Relaxed point defects in Sr9I6Bi4Ba3Br6 (P4/mmm)

Each is one defect in a periodic cell, named by the atoms that it adds and removes. Nearby atoms may have rearranged, and its site needn't be the most stable one. Unless it was free, the lattice is the bulk crystal's, which may come from another functional.

One interstitial H atom (Ba6Bi8Br12HI12Sr18, charge +1), loosely relaxed in r2SCAN:
57
Lattice="6.6907 6.6907 0 -6.6907 6.6907 0 0 0 26.812" pbc="T T T"
I 0.012 3.503 0.018
I 3.34 6.817 0.026
Sr -0.012 6.885 0.005
I -3.376 6.81 0.07
I 0.063 10.251 0.231
Bi 0.05 13.237 3.165
Bi 0.044 6.647 3.313
Sr 0.041 3.386 3.425
Sr 3.325 6.635 3.429
Sr -3.215 6.645 3.483
I -3.339 9.971 3.598
I 3.369 9.99 3.558
Sr 0.009 9.868 3.675
H -0.628 1.071 4.366
Br 3.408 6.605 6.631
Br 0.037 3.246 6.651
Ba 0.057 6.543 6.74
Br -3.307 6.62 6.668
Ba 0.062 13.289 6.746
Br 0.018 9.951 6.793
I -3.328 10.006 9.976
I 3.365 10.01 9.965
Bi -6.67 6.672 10.068
Bi 0.023 6.662 10.082
Sr 3.364 6.663 10.149
Sr 0.018 3.322 10.205
Sr -3.317 6.664 10.154
Sr 0.019 10.006 10.166
Br 0.006 3.365 13.432
Ba -6.679 6.7 13.44
Br -3.332 6.715 13.408
Ba 0.013 6.718 13.448
Br 3.358 6.716 13.406
Br 0.009 10.054 13.41
I -3.342 3.418 16.744
I 3.348 3.417 16.738
Bi 0.004 0.065 16.782
Sr 0.004 3.408 16.76
Sr -3.342 6.757 16.791
Bi 0.004 6.756 16.803
Sr 3.351 6.757 16.792
Sr 0.003 10.102 16.777
Ba 0.002 0.113 20.122
Br 0.003 3.452 20.118
Br -3.343 6.795 20.123
Br 3.343 6.793 20.119
Br -0.001 10.139 20.107
Ba -0.001 6.793 20.178
I -3.349 3.492 23.302
Sr 0 3.5 23.324
I 3.346 3.49 23.311
Sr 0.001 10.172 23.316
Sr -3.337 6.834 23.383
Sr 3.329 6.835 23.373
Bi -0.004 0.138 23.493
Bi -0.006 6.848 23.577
Sr -0.029 0.203 26.659

One interstitial H atom (Ba6Bi8Br12HI12Sr18, charge -1), loosely relaxed in r2SCAN:
57
Lattice="6.6907 6.6907 0 -6.6907 6.6907 0 0 0 26.812" pbc="T T T"
Sr -6.669 6.708 0.021
I -3.329 3.374 3.196
Bi 0.066 6.753 3.236
Sr 0.009 3.401 3.342
Bi -6.632 6.743 3.292
Sr -3.287 6.716 3.328
I 3.368 3.381 3.451
Sr 3.417 6.732 3.456
Sr 0.024 10.103 3.467
Br -0.315 3.496 6.426
Br -3.187 6.421 6.422
Br 3.429 6.721 6.648
Ba 0.131 6.801 6.638
Ba -6.5 6.866 6.743
Br -0.018 10.111 6.663
H -4.985 8.381 8.26
Sr 0.243 3.158 9.514
Sr -3.538 6.886 9.545
I -3.298 3.376 9.871
Bi -0.103 6.603 9.991
Bi 6.514 6.537 10.133
Sr 0.042 9.973 10.096
Sr 3.274 6.703 10.181
I -3.308 10.054 10.727
Ba 0.014 0.029 13.425
Ba -0.151 6.556 13.382
Br 3.267 6.726 13.487
Br 0.055 9.967 13.501
Br -3.405 6.633 13.727
Br -0.014 3.298 13.76
Sr 3.3 6.666 16.698
Sr -0.02 9.998 16.665
Sr -0.027 3.317 16.844
Bi 6.634 6.639 16.818
Sr -3.381 6.66 16.842
Bi -0.029 6.673 16.792
I -3.365 10.014 17.012
I 3.309 10 17.056
Ba 0.003 6.707 20.126
Br -0.003 3.335 20.152
Br -3.363 6.682 20.162
Br 3.325 6.679 20.182
Ba 6.647 6.652 20.157
Br -0.001 10.024 20.185
Sr 0.007 3.348 23.343
I 3.349 3.348 23.294
I -3.338 3.352 23.306
Sr -3.345 6.697 23.379
Sr 3.352 6.695 23.402
Sr 0.006 10.045 23.366
Bi 0.004 6.695 23.526
Bi 0.007 0.01 23.551
I 0.013 3.371 26.752
I -3.319 6.714 26.757
Sr 0.041 6.728 26.794
I 3.379 6.676 26.801
I -0.023 10.068 26.794

One interstitial H atom (Ba6Bi8Br12HI12Sr18, atomic moments summing to 0.5 μB), loosely relaxed in r2SCAN:
57
Lattice="6.6907 6.6907 0 -6.6907 6.6907 0 0 0 26.812" pbc="T T T"
I -0.004 3.369 0.049
Sr 0.06 6.711 0.041
I -3.299 6.776 0.028
I 3.397 6.753 0.049
I -0.025 10.07 0.024
Bi -6.503 6.543 3.195
I -3.381 3.417 3.34
Bi 0.11 6.63 3.331
Sr -3.195 6.725 3.469
Sr 0.002 9.933 3.492
Sr -0.055 3.251 3.582
I 3.354 3.372 3.612
Sr 3.481 6.771 3.556
H -1.194 1.255 4.552
Ba -0.03 0.061 6.649
Br -3.328 6.706 6.715
Ba 0.021 6.701 6.722
Br 0.043 10.056 6.737
Br 0.128 3.387 6.827
Br 3.34 6.615 6.812
Bi 0.015 0.016 10.031
I -3.32 3.36 10.043
Sr 0.03 3.364 10.086
Sr -3.332 6.705 10.062
Bi 0.01 6.712 10.073
Sr 3.359 6.701 10.089
I -3.317 10.049 10.085
Sr 0.026 10.057 10.055
Ba 0.016 0.032 13.4
Br 0.014 3.382 13.428
Br -3.334 6.721 13.415
Ba 0.008 6.733 13.418
Br 3.359 6.723 13.421
Br 0.015 10.074 13.428
Sr 0.008 3.401 16.75
Sr 0.008 10.096 16.75
Bi 0.01 0.059 16.765
I -3.337 3.405 16.75
I 3.354 3.405 16.759
Bi 0.009 6.748 16.787
Sr -3.338 6.751 16.776
Sr 3.357 6.75 16.778
Ba 0.012 0.074 20.13
Br 0.003 3.415 20.1
Br -3.331 6.769 20.108
Br 3.358 6.77 20.109
Br 0.003 10.104 20.095
Ba 0.015 6.76 20.162
I -3.331 3.422 23.277
I 3.359 3.423 23.281
Sr 0.013 3.414 23.382
Sr -3.319 6.768 23.409
Sr 3.364 6.767 23.424
Sr 0.012 10.098 23.373
Bi 0.024 0.064 23.507
Bi 0.024 6.755 23.558
Sr 0.042 0.041 26.751
